Relaxed point defects in ScPb (I41/amd)

Each is one defect in a periodic cell, named by the atoms that it adds and removes. Nearby atoms may have rearranged, and its site needn't be the most stable one. Unless it was free, the lattice is the bulk crystal's, which may come from another functional.

One Sc vacancy (Pb24Sc23), relaxed in r2SCAN:
47
Lattice="0 0 10.546 -2.1439 -10.7194 -5.273 4.2878 -30.0144 0" pbc="T T T"
Pb 0 -22.511 -3.955
Sc -0.021 -7.505 -1.364
Pb 2.144 -39.663 -1.312
Pb 2.144 -35.373 -1.312
Pb 2.136 -31.063 -1.3
Pb 2.143 -26.799 -1.325
Sc -0.01 -24.654 -1.317
Pb 2.144 -22.531 -1.301
Sc 0.01 -20.368 -1.317
Sc 0.019 -16.084 -1.316
Sc 0.001 -11.801 -1.32
Pb 2.144 -37.518 1.318
Pb 2.145 -33.239 1.3
Pb 2.222 -28.865 1.318
Pb 2.225 -24.735 1.318
Sc 0 -22.511 1.318
Pb 2.135 -20.376 1.318
Sc -0.014 -18.223 1.321
Pb 2.152 -16.08 1.337
Sc 0.001 -13.934 1.318
Sc 0.003 -9.651 1.318
Sc 0.009 -5.351 1.318
Sc 0 -1.057 1.316
Sc 2.165 -26.798 3.909
Pb 0.02 -24.655 3.937
Pb -0.02 -20.367 3.937
Pb -0.023 -16.071 3.937
Pb 0.001 -7.503 3.948
Sc 2.145 -39.641 4
Sc 2.143 -35.395 4
Sc 2.149 -31.105 3.953
Sc 2.143 -22.501 3.953
Sc 2.125 -18.218 3.957
Pb 0 -11.771 3.972
Pb 0.008 -3.239 3.973
Sc 2.144 -33.245 6.589
Sc 2.135 -28.951 6.591
Sc 2.14 -24.651 6.591
Sc 2.143 -20.368 6.591
Pb -0.009 -18.222 6.61
Sc 2.158 -16.079 6.594
Pb 0.009 -13.927 6.591
Pb -0.081 -9.567 6.591
Pb -0.078 -5.438 6.591
Pb -0.001 -1.063 6.573
Pb 2.167 -18.231 9.21
Sc -0.005 -3.197 9.226
